Relaxed surfaces of CaSn2As2 (R-3m)

Miller indices refer to the conventional cell with roughly a = 4.1 Å, c = 26.5 Å. A slab's termination, or an adsorbate's site, needn't be the most stable one. Unless it was free, the lattice is the bulk crystal's, which may come from another functional.

A (0001) slab (4 As, 2 Ca and 4 Sn atoms), relaxed in r2SCAN:
10
Lattice="4.1712 0 0 -2.0856 3.6124 0 0 0 30.2249" pbc="T T F"
Sn 0 0 7.481
As 2.086 1.204 8.916
Ca 0 2.408 10.735
As 0 0 12.563
Sn 2.086 1.204 13.956
Sn 0 2.408 16.269
As 0 0 17.661
Ca 2.086 1.204 19.49
As 0 2.408 21.309
Sn 0 0 22.744
